Relaxed structures: Fd-3m ZrMo2(100) on Fd-3m Bi2Ir2O7(100)

2 cells of ZrMo2(100) on 1 of Bi2Ir2O7(100), with [010] along [011]; the film is strained by −3.9% and −3.9% in the plane and +3.9% along its normal. The learned potential PET-MAD placed the film on the substrate, for up to three pairs of terminations. DFT then relaxed up to 6 Å on each side of the interface, with the rest of the substrate held and the rest of the film rigid, and the same atoms of each slab alone.

The interface (10 Bi, 10 Ir, 28 Mo, 35 O and 14 Zr atoms), relaxed in r2SCAN+rVV10:
97
Lattice="7.2885 0 0 0 7.2885 0 0 0 40.32" pbc="T T F"
Bi 3.641 1.393 7.313
Ir 7.285 5.726 7.59
O 3.645 3.382 7.914
O 0 3.889 7.965
O 1.661 1.521 8.405
O 5.624 1.519 8.405
O 1.641 5.985 8.364
O 5.637 5.989 8.358
O 3.643 0.129 9.058
Bi 1.86 3.547 9.395
Bi 5.423 3.544 9.393
Ir 1.842 0.048 9.768
Ir 5.447 0.048 9.768
O 0 7.279 10.534
O 0.001 3.601 10.774
O 2.132 1.543 11.006
O 5.158 1.545 11.006
O 2.123 5.849 11.048
O 5.168 5.851 11.048
O 3.643 3.658 11.465
Bi 0 1.895 12.247
Bi 0.002 5.453 12.168
Ir 3.645 1.857 12.277
Ir 3.647 5.463 12.273
O 3.644 0 13.094
O 0 0 13.547
O 2.143 2.143 13.547
O 5.146 2.143 13.547
O 2.143 5.146 13.547
O 5.146 5.146 13.547
O 0 3.644 14
Ir 1.823 3.666 14.815
Ir 5.476 3.655 14.813
Bi 1.859 7.263 14.794
Bi 5.486 0.001 14.869
O 3.648 3.625 15.644
O 5.756 5.197 16.039
O 1.618 5.2 16.084
O 1.55 2.189 16.17
O 5.75 2.179 16.213
O 0.027 0.085 16.444
O 3.621 0.076 16.523
Ir 0.025 5.556 17.241
Bi 3.611 2.064 17.312
Ir 0.064 1.875 17.464
Bi 3.619 5.46 17.553
O 0.209 3.77 18.215
O 5.859 6.125 18.354
O 1.431 6.012 18.582
O 1.597 1.567 18.777
O 6.065 1.209 19.539
O 2.693 4.257 19.709
O 3.964 6.601 19.72
Bi 5.29 3.711 19.82
Mo 0.708 4.615 20.078
Ir 1.336 7.279 20.177
Mo 5.995 6.534 20.269
Mo 2.128 2.519 20.529
Mo 4.221 1.075 20.623
Zr 3.222 5.511 21.376
Zr 6.898 1.808 21.509
Mo 6.023 4.662 22.407
Mo 4.153 2.798 22.533
Mo 0.459 6.39 22.517
Mo 2.331 0.93 22.619
Zr 5.074 0.023 23.42
Zr 1.407 3.715 23.395
Mo 4.158 4.592 24.45
Mo 0.505 0.968 24.492
Mo 5.99 2.808 24.461
Mo 2.324 6.413 24.489
Zr 6.879 5.512 25.448
Zr 3.258 1.885 25.459
Mo 5.979 0.964 26.453
Mo 0.511 2.786 26.454
Mo 2.335 4.608 26.453
Mo 4.155 6.431 26.454
Zr 1.423 0.054 27.438
Zr 5.068 3.699 27.438
Mo 4.16 0.96 28.411
Mo 2.333 2.787 28.414
Mo 0.516 4.604 28.411
Mo 5.977 6.431 28.414
Zr 6.89 1.879 29.399
Zr 3.246 5.523 29.399
Mo 2.336 0.969 30.363
Mo 4.162 2.792 30.355
Mo 5.98 4.613 30.363
Mo 0.517 6.436 30.355
Zr 5.076 0.057 31.314
Zr 1.432 3.701 31.314
Mo 0.479 1.009 32.327
Mo 6.037 2.747 32.309
Mo 4.123 4.653 32.327
Mo 2.393 6.391 32.309
Zr 3.273 1.91 33.097
Zr 6.917 5.554 33.097

The slab of Fd-3m Bi2Ir2O7(100) alone (10 Bi, 10 Ir and 35 O atoms), relaxed in r2SCAN+rVV10:
55
Lattice="7.2885 0 0 0 7.2885 0 0 0 25.6" pbc="T T F"
Bi 3.641 1.393 6.575
Ir 7.285 5.726 6.852
O 3.645 3.382 7.176
O 0 3.889 7.227
O 1.641 5.985 7.626
O 5.637 5.989 7.62
O 1.661 1.521 7.667
O 5.624 1.519 7.667
O 3.643 0.129 8.32
Bi 1.86 3.547 8.657
Bi 5.423 3.544 8.655
Ir 1.842 0.048 9.031
Ir 5.447 0.048 9.03
O 0 7.279 9.797
O 0.001 3.601 10.036
O 2.132 1.543 10.269
O 5.158 1.545 10.268
O 2.123 5.849 10.31
O 5.168 5.851 10.31
O 3.643 3.658 10.727
Bi 0.002 5.453 11.43
Bi 0 1.895 11.509
Ir 3.645 1.857 11.539
Ir 3.647 5.463 11.535
O 3.644 0 12.356
O 0 0 12.809
O 2.143 2.143 12.809
O 5.146 2.143 12.809
O 2.143 5.146 12.809
O 5.146 5.146 12.809
O 0 3.644 13.262
Ir 1.819 3.65 14.081
Ir 5.455 3.658 14.061
Bi 5.418 7.282 14.109
Bi 1.837 0.017 14.19
O 3.645 3.614 14.882
O 5.86 2.144 15.277
O 1.45 5.185 15.283
O 5.77 5.151 15.305
O 1.464 2.123 15.358
O 3.704 0.055 15.501
O 7.182 0.009 15.789
Ir 7.242 5.465 16.535
Ir 7.218 1.834 16.66
Bi 3.69 1.96 16.819
Bi 3.713 5.447 17.027
O 7.282 3.683 17.316
O 1.381 5.901 17.841
O 5.631 1.77 17.858
O 5.784 5.615 17.883
Ir 1.7 0.457 18.223
O 3.48 7.173 18.334
O 3.858 3.707 18.38
O 0.617 1.78 18.664
Bi 5.891 3.663 19.01

The strained slab of Fd-3m ZrMo2(100) alone (28 Mo and 14 Zr atoms), relaxed in r2SCAN+rVV10:
42
Lattice="7.2885 0 0 0 7.2885 0 0 0 25.6" pbc="T T F"
Mo 4.362 0.829 6.447
Mo 0.719 4.474 6.447
Mo 2.265 2.925 6.646
Mo 5.91 6.57 6.646
Zr 6.939 1.896 7.404
Zr 3.295 5.54 7.404
Mo 2.39 0.947 8.376
Mo 4.245 2.801 8.377
Mo 6.035 4.591 8.376
Mo 0.601 6.445 8.377
Zr 5.129 0.062 9.391
Zr 1.485 3.706 9.391
Mo 0.565 0.982 10.383
Mo 6.039 2.797 10.375
Mo 4.21 4.626 10.383
Mo 2.395 6.441 10.375
Zr 3.306 1.886 11.372
Zr 6.95 5.53 11.372
Mo 6.04 0.974 12.37
Mo 0.572 2.796 12.37
Mo 2.396 4.618 12.37
Mo 4.216 6.44 12.37
Zr 1.484 0.064 13.354
Zr 5.129 3.708 13.354
Mo 4.221 0.97 14.327
Mo 2.394 2.796 14.33
Mo 0.577 4.614 14.327
Mo 6.038 6.441 14.33
Zr 6.952 1.888 15.316
Zr 3.307 5.532 15.316
Mo 2.397 0.978 16.279
Mo 4.223 2.802 16.271
Mo 6.041 4.622 16.279
Mo 0.578 6.446 16.271
Zr 5.138 0.067 17.23
Zr 1.493 3.711 17.23
Mo 0.54 1.019 18.243
Mo 6.098 2.756 18.225
Mo 4.184 4.663 18.243
Mo 2.454 6.401 18.225
Zr 3.334 1.92 19.014
Zr 6.978 5.564 19.014

The interface (10 Bi, 10 Ir, 28 Mo, 35 O and 14 Zr atoms), relaxed in r2SCAN+rVV10:
97
Lattice="7.2885 0 0 0 7.2885 0 0 0 40.32" pbc="T T F"
Bi 3.641 1.393 7.045
Ir 7.285 5.726 7.322
O 3.645 3.382 7.646
O 0 3.889 7.697
O 1.661 1.521 8.137
O 5.624 1.519 8.137
O 1.641 5.985 8.096
O 5.637 5.989 8.09
O 3.643 0.129 8.79
Bi 1.86 3.547 9.127
Bi 5.423 3.544 9.125
Ir 1.842 0.048 9.5
Ir 5.447 0.048 9.5
O 0 7.279 10.266
O 0.001 3.601 10.506
O 2.132 1.543 10.738
O 5.158 1.545 10.738
O 2.123 5.849 10.78
O 5.168 5.851 10.78
O 3.643 3.658 11.197
Bi 0.002 5.453 11.899
Bi 0 1.895 11.979
Ir 3.645 1.857 12.009
Ir 3.647 5.463 12.005
O 3.644 0 12.826
O 0 0 13.279
O 2.143 2.143 13.279
O 5.146 2.143 13.279
O 2.143 5.146 13.279
O 5.146 5.146 13.279
O 0 3.644 13.732
Ir 1.826 3.649 14.539
Ir 5.483 3.654 14.546
Bi 1.858 7.244 14.5
Bi 5.49 0.087 14.642
O 3.647 3.668 15.382
O 5.793 2.143 15.832
O 1.579 5.175 15.83
O 1.58 2.131 15.86
O 5.747 5.178 15.868
O 0 0.009 16.189
O 3.644 7.287 16.242
Bi 3.662 5.264 17.035
Ir 0.036 1.778 17.105
Ir 0.046 5.508 17.096
Bi 3.346 1.876 17.244
O 0.22 3.657 18.06
O 1.538 1.319 18.397
O 5.847 1.384 18.441
O 1.64 5.771 18.36
O 5.816 5.886 18.468
Bi 5.478 3.583 19.14
Zr 5.721 0.029 19.922
Zr 1.309 4.34 19.877
Ir 1.118 7.147 19.867
O 3.137 3.752 20.411
O 4.066 1.169 20.526
Mo 2.934 7.085 21.435
Mo 4.329 5.04 21.543
Mo 0.849 1.593 21.711
Mo 6.402 3.587 21.753
Zr 3.646 2.425 22.209
Zr 0.069 6.105 22.528
Mo 6.38 1.512 23.528
Mo 0.977 3.383 23.538
Mo 4.593 6.987 23.527
Mo 2.764 5.223 23.567
Zr 1.879 0.631 24.473
Zr 5.471 4.279 24.538
Mo 4.59 1.544 25.491
Mo 2.761 3.337 25.497
Mo 0.945 5.185 25.501
Mo 6.409 7.014 25.519
Zr 0.028 2.454 26.502
Zr 3.673 6.099 26.502
Mo 2.762 1.543 27.487
Mo 4.583 3.365 27.487
Mo 6.407 5.187 27.487
Mo 0.939 7.01 27.487
Zr 5.497 0.634 28.459
Zr 1.852 4.279 28.459
Mo 6.407 3.367 29.448
Mo 2.763 7.011 29.448
Mo 0.941 1.543 29.451
Mo 4.585 5.188 29.451
Zr 3.675 2.458 30.42
Zr 0.031 6.102 30.42
Mo 6.408 1.544 31.419
Mo 0.947 3.369 31.415
Mo 2.764 5.188 31.419
Mo 4.591 7.013 31.415
Zr 1.856 0.641 32.363
Zr 5.5 4.285 32.363
Mo 4.482 1.654 33.242
Mo 0.838 5.298 33.242
Mo 2.887 3.253 33.264
Mo 6.532 6.897 33.264

The strained slab of Fd-3m ZrMo2(100) alone (28 Mo and 14 Zr atoms), relaxed in r2SCAN+rVV10:
42
Lattice="7.2885 0 0 0 7.2885 0 0 0 25.6" pbc="T T F"
Zr 5.533 0.71 6.512
Zr 1.878 4.346 6.512
Mo 1.008 1.575 7.266
Mo 6.394 3.478 7.261
Mo 4.641 5.229 7.255
Mo 2.766 7.105 7.259
Zr 3.701 2.522 8.309
Zr 0.054 6.164 8.31
Mo 6.439 1.616 9.275
Mo 0.956 3.421 9.274
Mo 2.791 5.257 9.28
Mo 4.604 7.071 9.278
Zr 1.875 0.695 10.213
Zr 5.518 4.341 10.211
Mo 4.606 1.608 11.245
Mo 2.787 3.427 11.245
Mo 0.96 5.251 11.245
Mo 6.43 7.07 11.245
Zr 0.051 2.517 12.249
Zr 3.695 6.161 12.249
Mo 2.785 1.605 13.233
Mo 4.606 3.428 13.234
Mo 6.429 5.25 13.233
Mo 0.961 7.072 13.234
Zr 5.519 0.697 14.205
Zr 1.875 4.341 14.205
Mo 0.963 1.605 15.197
Mo 6.43 3.429 15.194
Mo 4.607 5.25 15.197
Mo 2.785 7.073 15.194
Zr 3.698 2.52 16.166
Zr 0.053 6.164 16.166
Mo 6.431 1.606 17.165
Mo 0.969 3.431 17.161
Mo 2.786 5.25 17.165
Mo 4.614 7.076 17.161
Zr 1.878 0.703 18.109
Zr 5.523 4.347 18.109
Mo 4.505 1.716 18.988
Mo 2.91 3.315 19.011
Mo 0.861 5.361 18.988
Mo 6.554 6.959 19.011
